Relaxed structures from a DFT study of N on O's site in amorphous In-Ga-Zn oxide (In:Ga:Zn = 4:1:1)

They can include metastable forms and reference structures, such as a clean host or a free molecule. Learned potentials proposed many of the starting structures, and made any amorphous part.

A periodic cell (Ga12In48NO101Zn12, charge +1), relaxed in r2SCAN:
174
Lattice="13.239 0 0 0 13.239 0 0 0 13.239" pbc="T T T"
O 6.905 5.299 0.193
O 8.442 7.748 0.251
O 10.609 10.908 0.426
O 11.005 5.045 0.519
Ga 12.005 6.523 0.516
O 3.747 13.118 0.524
O 3.244 10.084 0.647
O 5.693 7.972 0.687
O 6.787 12.161 0.735
O 1.762 2.029 0.831
In 4.871 11.308 0.798
In 0.715 3.874 0.91
In 5.068 4.642 1.001
In 3.599 7.988 0.989
O 11.589 8.199 1.007
Zn 8.843 1.856 1.112
O 0.454 5.963 1.064
O 9.154 13.151 1.295
In 12.944 0.919 1.447
O 6.88 1.753 1.374
In 13.167 9.48 1.656
O 3.508 5.878 1.759
In 7.274 7.007 1.852
O 4.47 2.864 2.021
O 8.877 5.374 2.112
In 2.812 0.735 2.198
O 12.508 2.838 2.241
O 1.443 8.249 2.293
In 10.569 11.692 2.331
Ga 7.693 12.419 2.319
O 1.079 12.884 2.373
In 10.8 4.327 2.547
O 11.578 0.151 2.834
Ga 5.792 1.69 2.843
O 9.377 2.691 2.852
O 6.097 5.426 2.854
O 5.219 11.043 2.927
O 4.026 8.251 3.038
Zn 3.069 3.6 3.139
O 1.273 4.417 3.128
O 12.24 10.643 3.07
O 8.757 11.085 3.053
O 11.765 6.074 3.168
In 0.715 6.447 3.224
In 7.758 4.181 3.4
O 7.351 8.413 3.406
O 4.44 0.522 3.516
O 6.939 0.055 3.776
In 4.269 6.233 3.819
O 2.242 1.975 3.975
In 5.515 9.207 4.109
In 10.78 1.588 4.152
In 2.353 8.89 4.17
In 0.142 12.425 4.164
O 6.647 2.587 4.327
In 0.233 3.01 4.299
Ga 5.543 12.103 4.421
Ga 11.267 7.17 4.545
O 11.265 3.64 4.633
O 13.009 7.845 4.599
In 8.445 9.715 4.629
O 3.925 4.335 4.698
O 1.175 10.481 4.712
O 2.297 6.809 4.797
O 10.4 8.827 4.775
O 12.741 1.171 4.96
Ga 3.317 0.788 5.096
O 8.336 5.231 5.07
In 12.42 9.764 5.146
O 9.672 0.306 5.298
O 5.339 7.314 5.285
O 6.593 10.711 5.251
O 3.797 9.711 5.505
O 1.806 13.007 5.533
In 7.817 1.118 5.569
Zn 5.389 3.428 5.555
O 12.109 11.717 5.738
O 4.396 12.583 5.847
Zn 2.564 11.163 6.086
Zn 2.811 3.528 6.202
In 9.95 4.619 6.24
In 6.955 6.317 6.22
O 4.12 2.001 6.323
O 10.789 6.592 6.25
O 0.913 3.058 6.411
O 9.063 10.61 6.546
O 7.939 8.133 6.581
Ga 2.133 6.506 6.654
In 0.562 0.871 6.841
O 8.786 2.691 6.756
In 10.408 12.216 6.812
Zn 4.546 8.494 6.936
O 6.095 4.399 7.009
O 0.419 5.859 6.996
O 6.968 13.141 7.025
In 9.91 8.635 7.063
O 12.084 8.98 7.188
Zn 7.135 11.088 7.202
O 3.045 5.051 7.27
Zn 12.327 7.075 7.493
In 5.037 0.524 7.612
O 11.416 3.838 7.576
Ga 13.232 4.178 7.627
O 2.719 7.963 7.604
O 1.508 11.113 7.746
O 12.002 0.684 7.803
O 5.687 6.973 7.908
O 8.729 5.314 8
In 10.405 2.092 8.097
O 5.761 9.788 8.129
O 2.071 0.867 8.306
In 7.522 3.58 8.392
O 9.59 0.15 8.452
In 4.659 5.25 8.506
In 13.058 10.256 8.617
O 11.029 11.058 8.637
In 7.09 8.236 8.719
O 6.269 1.767 8.916
O 9.148 8.487 9.09
In 2.44 12.2 9.21
O 4.482 12.557 9.219
O 0.547 3.809 9.325
O 11.616 6.831 9.304
Zn 1.962 2.436 9.429
O 7.554 11.402 9.369
In 7.788 0.333 9.512
In 11.475 12.941 9.644
O 8.951 2.502 9.662
In 9.788 5.924 9.663
In 2.639 8.133 9.705
O 6.173 4.451 9.841
O 3.534 3.492 9.858
O 0.564 8.643 9.87
O 3.45 6.275 9.966
In 9.457 10.383 10.023
In 5.406 10.802 9.977
O 3.275 10.08 10.203
N 13.156 11.652 10.348
Zn 5.288 2.71 10.37
O 11.474 1.628 10.591
Ga 12.279 7.936 10.633
O 10.848 4.389 10.667
O 6.398 7.826 10.7
O 1.281 11.882 10.918
In 12.862 4.574 11.037
O 1.484 1.465 11.097
Ga 3.169 4.849 11.096
Ga 10.052 2.791 11.156
O 10.234 12.071 11.156
O 8.527 5.806 11.262
O 11.122 9.218 11.272
In 6.395 5.842 11.428
O 7.642 0.361 11.602
Ga 12.983 1.505 11.712
O 12.67 6.628 11.913
O 4.917 1.821 11.988
O 1.594 4.799 12.04
O 8.478 10.116 11.981
O 5.531 10.579 12.03
In 2.201 10.145 12.093
O 4.581 4.98 12.232
O 2.544 7.997 12.241
In 12.068 11.321 12.176
In 3.014 1.321 12.441
In 6.783 8.921 12.438
O 12.754 3.112 12.573
Zn 1.369 6.646 12.672
In 8.68 12.139 12.656
O 9.26 2.936 12.797
O 12.55 0.125 12.856
Zn 6.323 0.912 12.929
In 9.995 8.985 13.089
O 0.348 10.202 13.053
In 8.986 5.058 13.159

A periodic cell (Ga12In48NO101Zn12, charge +1), relaxed in HSE06:
174
Lattice="13.239 0 0 0 13.239 0 0 0 13.239" pbc="T T T"
O 6.926 5.293 0.189
O 8.429 7.806 0.256
O 10.636 10.887 0.426
O 10.998 5.025 0.546
Ga 12.004 6.494 0.49
O 3.751 13.13 0.55
O 3.278 10.099 0.623
O 5.708 7.984 0.675
O 6.809 12.112 0.734
In 4.884 11.325 0.789
O 1.795 2.039 0.875
In 0.706 3.853 0.954
In 5.08 4.698 0.998
In 3.631 8.01 0.981
O 11.588 8.171 0.964
Zn 8.856 1.837 1.128
O 0.437 5.931 1.073
O 9.163 13.128 1.279
O 6.891 1.695 1.376
In 12.932 0.899 1.481
In 13.135 9.463 1.633
O 3.529 5.908 1.755
In 7.289 7.037 1.841
O 4.513 2.924 2.01
O 8.876 5.376 2.117
In 2.798 0.702 2.222
O 12.511 2.815 2.259
O 1.391 8.253 2.324
In 10.575 11.674 2.321
Ga 7.698 12.425 2.311
O 1.064 12.888 2.414
In 10.796 4.336 2.571
O 11.557 0.138 2.843
Ga 5.784 1.715 2.825
O 6.115 5.47 2.848
O 9.381 2.705 2.855
O 5.206 11.063 2.924
O 4.001 8.269 3.033
Zn 3.08 3.59 3.138
O 1.266 4.421 3.139
O 12.231 10.62 3.057
O 8.771 11.112 3.071
O 11.753 6.075 3.192
In 0.689 6.451 3.236
In 7.753 4.213 3.408
O 7.338 8.438 3.397
O 4.438 0.559 3.51
O 6.942 0.051 3.771
In 4.261 6.249 3.807
O 2.246 1.978 3.984
In 10.789 1.593 4.144
In 5.498 9.223 4.084
In 2.334 8.892 4.167
In 0.135 12.413 4.193
O 6.654 2.602 4.307
In 0.237 3.009 4.299
Ga 5.553 12.106 4.42
O 11.264 3.634 4.632
Ga 11.251 7.169 4.566
O 12.989 7.832 4.636
In 8.438 9.726 4.613
O 3.934 4.351 4.686
O 1.151 10.473 4.725
O 2.282 6.814 4.791
O 10.379 8.821 4.782
O 12.746 1.175 4.952
Ga 3.315 0.791 5.103
O 8.322 5.228 5.09
In 12.398 9.755 5.139
O 6.582 10.696 5.239
O 9.689 0.359 5.332
O 5.333 7.327 5.262
In 7.818 1.127 5.536
O 3.778 9.716 5.486
Zn 5.39 3.434 5.553
O 1.796 13.019 5.557
O 12.069 11.704 5.71
O 4.394 12.593 5.827
Zn 2.53 11.151 6.094
Zn 2.818 3.538 6.199
In 6.932 6.336 6.201
O 4.122 1.999 6.331
In 9.938 4.622 6.252
O 10.77 6.583 6.258
O 0.907 3.079 6.402
O 9.052 10.621 6.522
Ga 2.124 6.505 6.647
O 7.94 8.112 6.594
In 0.545 0.908 6.836
O 8.763 2.694 6.75
In 10.396 12.215 6.807
Zn 4.547 8.508 6.916
O 6.097 4.414 7.005
O 0.419 5.871 7.045
O 6.955 13.15 6.958
In 9.889 8.658 7.066
O 12.053 8.992 7.192
Zn 7.134 11.096 7.193
O 3.062 5.067 7.257
Zn 12.299 7.082 7.499
In 5.06 0.51 7.591
O 11.409 3.819 7.563
Ga 13.221 4.18 7.633
O 2.723 7.963 7.581
O 11.992 0.694 7.801
O 1.496 11.085 7.77
O 5.691 6.983 7.896
O 8.756 5.268 8.032
In 10.379 2.076 8.052
O 5.768 9.79 8.146
O 2.005 0.883 8.325
In 7.513 3.572 8.379
O 9.585 0.15 8.45
In 4.663 5.277 8.5
In 13.033 10.251 8.63
O 11.022 11.084 8.626
In 7.088 8.237 8.72
O 6.284 1.751 8.91
O 9.112 8.599 9.061
In 2.402 12.232 9.192
O 4.441 12.543 9.166
O 0.537 3.799 9.324
O 11.555 6.84 9.304
O 7.526 11.458 9.364
In 7.807 0.352 9.533
Zn 1.963 2.444 9.466
In 11.484 12.942 9.637
O 8.98 2.502 9.655
In 9.827 5.799 9.686
In 2.615 8.146 9.656
O 6.177 4.456 9.823
O 0.541 8.61 9.841
O 3.537 3.522 9.852
O 3.446 6.307 9.955
In 9.435 10.432 10.011
In 5.384 10.822 9.962
O 3.269 10.045 10.228
Zn 5.275 2.717 10.346
N 13.146 11.642 10.348
O 11.504 1.577 10.643
Ga 12.262 7.912 10.63
O 10.91 4.328 10.688
O 6.459 7.789 10.707
O 1.259 11.851 10.879
O 1.517 1.452 11.139
In 12.912 4.538 11.061
Ga 3.199 4.883 11.09
Ga 10.082 2.744 11.159
O 10.241 12.073 11.157
O 8.577 5.755 11.287
O 11.135 9.21 11.273
In 6.447 5.82 11.423
O 7.67 0.37 11.61
Ga 13.015 1.476 11.749
O 12.674 6.594 11.898
O 4.913 1.797 11.954
O 1.628 4.797 12.028
O 8.484 10.132 11.966
O 5.549 10.584 11.999
In 2.203 10.12 12.098
O 4.617 4.991 12.218
In 12.074 11.313 12.171
O 2.533 7.991 12.315
In 6.789 8.93 12.419
In 3.032 1.346 12.491
O 12.804 3.094 12.596
Zn 1.372 6.618 12.695
In 8.678 12.134 12.652
O 9.28 2.9 12.794
O 12.591 0.103 12.893
Zn 6.338 0.938 12.905
In 10 8.988 13.06
O 0.362 10.217 13.06
In 8.99 4.993 13.179

A periodic cell (Ga12In48NO101Zn12, net moment 1 μB), relaxed in r2SCAN:
174
Lattice="13.239 0 0 0 13.239 0 0 0 13.239" pbc="T T T"
O 6.891 5.29 0.19
O 8.501 7.714 0.255
O 10.719 10.898 0.369
O 10.99 5.086 0.487
Ga 12.031 6.534 0.494
O 4.136 13.227 0.642
O 1.751 1.928 0.739
O 5.724 7.976 0.71
In 0.762 3.841 0.845
O 3.305 10.082 0.825
In 4.955 11.275 0.92
O 6.999 11.677 0.87
In 5.062 4.648 1.007
O 0.463 5.946 1.043
In 3.621 7.97 1.046
O 11.662 8.228 0.952
Zn 8.796 1.832 1.051
O 6.853 1.531 1.344
O 9.184 13.139 1.283
In 13.049 0.894 1.415
In 0.03 9.515 1.533
O 3.513 5.848 1.805
In 7.296 7.033 1.872
O 4.509 2.859 2.047
O 8.885 5.388 2.12
In 2.921 0.823 2.155
O 12.534 2.829 2.201
O 1.467 8.254 2.299
In 10.667 11.68 2.261
Ga 7.788 12.375 2.365
O 1.209 12.89 2.366
In 10.815 4.315 2.499
O 11.656 0.141 2.789
Ga 5.822 1.641 2.849
O 9.364 2.683 2.792
O 6.115 5.438 2.855
O 12.35 10.635 3.003
O 5.163 11.02 3.042
Zn 3.088 3.634 3.142
O 1.283 4.414 3.097
O 11.766 6.069 3.146
O 4.064 8.223 3.086
In 0.721 6.448 3.197
O 8.927 11.157 3.185
In 7.77 4.191 3.401
O 7.372 8.455 3.413
O 4.465 0.535 3.574
O 6.962 0.018 3.783
In 4.298 6.222 3.86
O 2.256 1.992 3.957
In 10.793 1.571 4.078
In 0.212 12.418 4.138
In 2.379 8.903 4.179
In 5.534 9.195 4.183
O 6.667 2.579 4.311
In 0.241 3.002 4.259
Ga 11.272 7.152 4.538
Ga 5.553 12.099 4.48
O 11.243 3.629 4.59
O 13.015 7.82 4.601
In 8.475 9.737 4.648
O 3.941 4.323 4.716
O 2.3 6.801 4.771
O 10.411 8.814 4.761
O 1.206 10.476 4.772
O 12.743 1.168 4.925
Ga 3.296 0.782 5.094
O 8.318 5.235 5.077
In 12.426 9.757 5.079
O 9.688 0.366 5.309
O 5.369 7.293 5.328
O 6.626 10.71 5.299
O 3.808 9.687 5.549
In 7.807 1.111 5.576
Zn 5.392 3.387 5.559
O 1.786 13.024 5.551
O 12.11 11.709 5.682
O 4.347 12.546 5.862
Zn 2.799 3.507 6.207
In 9.934 4.61 6.219
O 10.774 6.582 6.242
Zn 2.604 11.177 6.171
O 4.102 1.984 6.333
In 6.967 6.296 6.294
O 0.883 3.068 6.387
Ga 2.099 6.495 6.614
O 7.933 8.134 6.619
O 9.091 10.618 6.575
In 0.511 0.879 6.833
O 8.728 2.706 6.76
In 10.429 12.241 6.775
O 0.378 5.861 6.941
O 6.053 4.385 7.02
Zn 4.53 8.473 6.975
O 6.907 13.137 6.986
In 9.909 8.635 7.07
O 12.075 8.992 7.143
O 3.01 5.052 7.247
Zn 7.138 11.099 7.247
Zn 12.322 7.095 7.478
In 4.973 0.475 7.629
O 11.379 3.817 7.55
Ga 13.192 4.189 7.59
O 2.679 7.942 7.574
O 11.902 0.668 7.734
O 1.548 11.181 7.82
O 8.678 5.315 7.981
O 5.672 6.959 7.961
In 10.328 2.091 8.075
O 5.726 9.783 8.15
O 1.965 0.913 8.326
O 9.508 0.141 8.447
In 7.467 3.572 8.408
In 4.599 5.243 8.517
In 13.072 10.284 8.527
O 11.038 11.051 8.629
In 7.06 8.262 8.756
O 6.225 1.738 8.922
O 9.135 8.485 9.106
O 4.324 12.525 9.167
O 0.506 3.895 9.298
O 11.57 6.85 9.273
Zn 1.901 2.501 9.419
O 7.521 11.399 9.365
In 2.187 12.327 9.45
In 7.724 0.32 9.575
In 9.737 5.962 9.636
In 11.353 12.989 9.626
O 8.892 2.498 9.669
In 2.56 8.109 9.668
O 3.497 3.553 9.777
O 0.496 8.646 9.759
O 6.124 4.433 9.854
O 3.384 6.274 9.985
In 9.432 10.392 10.022
In 5.234 10.814 9.965
O 3.208 9.978 10.179
N 13.103 11.845 10.175
Zn 5.195 2.685 10.334
O 11.394 1.664 10.573
O 10.81 4.428 10.635
Ga 12.257 7.951 10.593
O 6.39 7.83 10.732
O 1.371 1.539 11.035
In 12.827 4.605 11.024
Ga 10.001 2.848 11.145
Ga 3.148 4.823 11.106
O 8.488 5.798 11.235
O 11.146 9.263 11.244
O 10.178 12.083 11.16
In 6.363 5.84 11.427
O 2.431 12.233 11.521
O 7.464 0.303 11.671
Ga 12.912 1.547 11.684
O 4.689 1.812 11.901
O 12.688 6.653 11.876
O 8.481 10.086 11.967
O 5.421 10.554 12.028
O 1.574 4.796 12.051
In 12.163 11.344 12.075
O 4.554 4.997 12.243
In 2.47 10.228 12.18
In 2.908 0.862 12.294
O 2.59 8.015 12.355
In 6.761 8.961 12.45
O 12.694 3.151 12.559
Zn 1.395 6.658 12.666
In 8.621 12.12 12.671
O 12.54 0.14 12.822
O 9.216 2.979 12.788
Zn 6.05 0.949 12.907
O 0.474 10.252 12.937
In 10.024 8.998 13.071
In 8.972 5.126 13.155

A periodic cell (Ga12In48NO101Zn12, net moment 1 μB), relaxed in HSE06:
174
Lattice="13.239 0 0 0 13.239 0 0 0 13.239" pbc="T T T"
O 6.908 5.286 0.185
O 8.483 7.779 0.263
O 10.733 10.888 0.378
O 10.978 5.076 0.513
Ga 12.029 6.512 0.468
O 5.737 7.99 0.705
O 4.076 13.21 0.662
O 1.743 1.921 0.779
O 3.341 10.091 0.791
In 0.754 3.822 0.878
O 11.658 8.205 0.918
In 4.961 11.293 0.908
O 6.986 11.713 0.852
In 5.074 4.692 1.008
In 3.65 7.993 1.043
Zn 8.809 1.824 1.069
O 0.445 5.919 1.052
O 6.855 1.536 1.339
O 9.184 13.126 1.269
In 13.044 0.885 1.45
In 13.234 9.5 1.528
O 3.536 5.881 1.8
In 7.309 7.06 1.863
O 4.531 2.911 2.036
O 8.881 5.392 2.123
In 2.893 0.797 2.175
O 12.533 2.819 2.222
O 1.422 8.263 2.328
In 10.665 11.679 2.26
Ga 7.782 12.382 2.351
O 1.185 12.891 2.413
In 10.813 4.325 2.523
O 11.634 0.141 2.796
Ga 5.806 1.672 2.827
O 9.37 2.7 2.797
O 6.129 5.476 2.85
O 12.331 10.621 2.999
O 5.181 11.037 3.029
Zn 3.094 3.63 3.147
O 1.278 4.42 3.109
O 4.039 8.242 3.087
O 11.758 6.069 3.171
In 0.699 6.453 3.204
O 8.922 11.165 3.168
In 7.764 4.22 3.406
O 7.359 8.466 3.415
O 4.46 0.569 3.56
O 6.964 0.021 3.772
In 4.292 6.239 3.848
O 2.257 1.997 3.967
In 10.803 1.581 4.078
In 2.357 8.9 4.186
In 5.518 9.209 4.163
In 0.203 12.411 4.17
O 6.67 2.594 4.29
In 0.245 3.002 4.26
Ga 5.569 12.101 4.477
O 11.242 3.625 4.594
Ga 11.26 7.155 4.555
O 12.997 7.818 4.624
In 8.47 9.749 4.624
O 3.949 4.343 4.708
O 2.284 6.804 4.771
O 10.391 8.81 4.763
O 1.183 10.469 4.785
O 12.749 1.175 4.923
Ga 3.296 0.782 5.096
O 8.303 5.228 5.096
In 12.405 9.752 5.075
O 9.702 0.401 5.324
O 5.361 7.305 5.311
O 6.619 10.694 5.287
In 7.814 1.122 5.535
O 3.792 9.691 5.534
Zn 5.392 3.394 5.556
O 1.778 13.037 5.575
O 12.08 11.7 5.663
O 4.345 12.552 5.834
Zn 2.806 3.513 6.206
In 9.923 4.617 6.229
O 10.76 6.576 6.245
Zn 2.58 11.172 6.175
O 4.104 1.978 6.336
In 6.943 6.308 6.277
O 0.879 3.085 6.384
O 9.084 10.627 6.542
Ga 2.096 6.49 6.613
O 7.935 8.103 6.642
O 8.713 2.705 6.746
In 0.501 0.911 6.835
In 10.421 12.241 6.77
O 6.897 13.142 6.904
O 6.057 4.394 7.018
O 0.381 5.875 6.993
Zn 4.536 8.485 6.963
In 9.887 8.659 7.074
O 12.045 9.003 7.144
O 3.027 5.06 7.242
Zn 7.147 11.105 7.24
O 11.373 3.807 7.539
Zn 12.294 7.101 7.484
In 5.006 0.459 7.6
Ga 13.183 4.192 7.598
O 2.689 7.935 7.561
O 11.898 0.682 7.734
O 1.54 11.15 7.849
In 10.31 2.082 8.028
O 8.704 5.27 8.009
O 5.677 6.958 7.954
O 5.742 9.777 8.169
O 9.509 0.147 8.439
O 1.906 0.913 8.355
In 7.462 3.561 8.393
In 4.603 5.258 8.52
In 13.049 10.28 8.536
O 11.035 11.078 8.619
In 7.064 8.25 8.758
O 6.245 1.719 8.907
O 9.107 8.591 9.082
O 4.316 12.5 9.105
O 0.496 3.883 9.301
O 11.512 6.866 9.274
O 7.515 11.452 9.347
In 2.195 12.331 9.427
Zn 1.897 2.5 9.457
In 7.747 0.336 9.586
In 2.538 8.107 9.631
In 11.353 12.998 9.619
O 8.922 2.502 9.652
In 9.773 5.847 9.655
O 0.475 8.622 9.735
O 3.498 3.565 9.783
O 6.13 4.426 9.839
O 3.376 6.288 9.983
In 9.414 10.438 10.013
In 5.218 10.814 9.955
O 3.221 9.929 10.207
N 13.068 11.828 10.185
Zn 5.184 2.677 10.313
O 11.415 1.622 10.623
Ga 12.24 7.935 10.592
O 10.865 4.374 10.65
O 6.446 7.787 10.738
In 12.871 4.574 11.047
O 1.388 1.541 11.083
Ga 10.024 2.808 11.143
Ga 3.171 4.84 11.11
O 10.184 12.087 11.159
O 8.533 5.756 11.259
O 11.16 9.258 11.254
In 6.408 5.81 11.421
O 2.45 12.215 11.48
O 7.522 0.33 11.666
Ga 12.929 1.527 11.726
O 4.701 1.735 11.854
O 12.691 6.625 11.861
O 8.488 10.106 11.959
O 5.471 10.559 11.995
O 1.601 4.791 12.055
In 12.158 11.343 12.087
O 4.591 4.981 12.232
In 2.452 10.219 12.18
In 2.918 0.824 12.303
O 2.571 8.016 12.418
In 6.776 8.956 12.433
O 12.722 3.143 12.581
Zn 1.4 6.636 12.691
In 8.622 12.12 12.665
O 9.228 2.95 12.779
O 12.569 0.123 12.861
Zn 6.103 0.988 12.876
O 0.474 10.273 12.961
In 10.027 9.008 13.052
In 8.974 5.062 13.173

A periodic cell (Ga12In48NO101Zn12, charge -1), relaxed in r2SCAN:
174
Lattice="13.239 0 0 0 13.239 0 0 0 13.239" pbc="T T T"
O 6.911 5.263 0.186
O 8.507 7.761 0.258
O 10.784 10.917 0.334
O 11.008 5.077 0.485
Ga 12.031 6.539 0.487
O 4.207 0.044 0.684
O 1.772 1.949 0.731
O 5.734 7.947 0.694
In 0.758 3.844 0.817
O 3.33 10.082 0.844
O 11.668 8.233 0.942
In 4.96 11.302 0.903
O 7.011 11.695 0.86
In 5.077 4.636 1.008
O 0.461 5.945 1.042
Zn 8.821 1.833 1.06
In 3.635 7.964 1.053
O 6.874 1.617 1.348
O 9.192 13.14 1.285
In 13.063 0.907 1.397
In 0.04 9.524 1.51
O 3.527 5.826 1.828
In 7.315 7.033 1.858
O 4.507 2.861 2.062
O 8.899 5.39 2.109
In 2.939 0.865 2.164
O 12.544 2.843 2.18
In 10.691 11.679 2.235
O 1.464 8.26 2.305
Ga 7.803 12.355 2.368
O 1.229 12.919 2.361
In 10.83 4.327 2.506
O 11.665 0.15 2.766
O 9.381 2.694 2.792
O 6.133 5.439 2.85
Ga 5.838 1.641 2.854
O 12.37 10.638 2.989
O 5.171 11.034 3.026
Zn 3.088 3.674 3.138
O 1.277 4.428 3.101
O 4.065 8.22 3.09
O 11.763 6.089 3.153
In 0.717 6.458 3.199
O 8.949 11.133 3.156
In 7.782 4.193 3.397
O 7.367 8.456 3.401
O 4.474 0.548 3.593
O 6.965 0.025 3.76
In 4.32 6.228 3.868
O 2.268 2.017 3.965
In 10.8 1.569 4.072
In 0.217 12.42 4.122
In 2.375 8.908 4.183
In 5.529 9.211 4.17
O 6.675 2.587 4.318
In 0.246 3.011 4.251
Ga 5.539 12.114 4.471
O 11.253 3.633 4.587
Ga 11.278 7.163 4.56
O 13.025 7.826 4.619
In 8.473 9.727 4.635
O 3.951 4.332 4.722
O 2.308 6.799 4.765
O 10.42 8.826 4.773
O 1.208 10.488 4.776
O 12.748 1.177 4.903
Ga 3.29 0.785 5.102
O 8.328 5.237 5.075
In 12.438 9.768 5.094
O 9.665 0.366 5.272
O 5.392 7.304 5.328
O 6.609 10.72 5.279
O 3.806 9.695 5.54
O 1.775 13.034 5.538
In 7.801 1.126 5.583
Zn 5.395 3.389 5.567
O 12.072 11.726 5.632
O 4.33 12.543 5.86
Zn 2.797 3.502 6.203
In 9.942 4.613 6.226
Zn 2.591 11.179 6.216
O 4.105 1.988 6.337
In 6.992 6.308 6.307
O 10.783 6.578 6.252
O 0.876 3.084 6.374
O 9.034 10.642 6.518
Ga 2.102 6.486 6.603
O 7.957 8.146 6.629
In 0.5 0.881 6.822
O 8.739 2.711 6.769
In 10.393 12.243 6.75
O 6.059 4.393 7.023
O 0.379 5.875 6.95
Zn 4.539 8.486 6.963
O 6.87 13.149 6.961
In 9.919 8.726 7.107
O 12.086 9.015 7.158
Zn 7.106 11.115 7.232
O 3.009 5.045 7.25
Zn 12.323 7.12 7.481
O 2.696 7.934 7.545
In 4.939 0.465 7.645
O 11.385 3.815 7.556
Ga 13.194 4.198 7.587
O 11.879 0.656 7.684
O 1.542 11.199 7.841
O 8.675 5.315 7.983
O 5.679 6.967 7.96
In 10.341 2.09 8.102
O 5.705 9.8 8.149
O 1.952 0.958 8.301
O 9.49 0.162 8.431
In 7.47 3.571 8.41
In 4.604 5.253 8.517
O 10.88 11.004 8.538
In 13.026 10.35 8.592
In 7.045 8.289 8.762
O 6.223 1.741 8.925
O 9.117 8.479 9.125
O 4.24 12.552 9.172
O 0.513 3.904 9.295
O 11.57 6.834 9.273
Zn 1.917 2.521 9.414
O 7.48 11.425 9.36
In 2.023 12.41 9.546
In 7.732 0.332 9.586
In 9.728 5.977 9.635
In 2.539 8.109 9.626
In 11.381 12.917 9.57
O 8.888 2.506 9.683
O 0.49 8.62 9.734
O 3.51 3.566 9.789
O 6.132 4.449 9.858
O 3.375 6.281 9.976
In 9.4 10.417 10.009
In 5.168 10.858 9.965
N 13.152 11.884 10.135
O 3.223 9.926 10.204
Zn 5.209 2.693 10.337
O 11.41 1.646 10.517
O 10.805 4.428 10.634
Ga 12.258 7.948 10.583
O 6.399 7.834 10.739
O 1.416 1.488 11.01
In 12.823 4.609 11.012
Ga 10.034 2.825 11.137
Ga 3.158 4.842 11.112
O 10.165 12.103 11.135
O 8.499 5.814 11.25
O 11.152 9.262 11.223
In 6.373 5.854 11.437
Ga 12.936 1.513 11.626
O 2.648 12.227 11.57
O 7.465 0.328 11.683
O 4.716 1.892 11.946
O 12.689 6.651 11.872
O 1.577 4.8 12.047
O 8.485 10.108 11.965
O 5.429 10.561 12.029
In 12.237 11.368 12.007
In 2.509 10.226 12.188
In 2.963 0.873 12.309
O 4.554 5.043 12.257
O 2.603 8.005 12.399
O 12.719 3.122 12.511
In 6.768 8.977 12.451
Zn 1.392 6.663 12.663
In 8.64 12.142 12.66
O 12.552 0.153 12.813
O 9.255 2.957 12.784
Zn 6.072 0.985 12.928
O 0.508 10.251 12.92
In 10.044 9.029 13.049
In 8.99 5.09 13.145
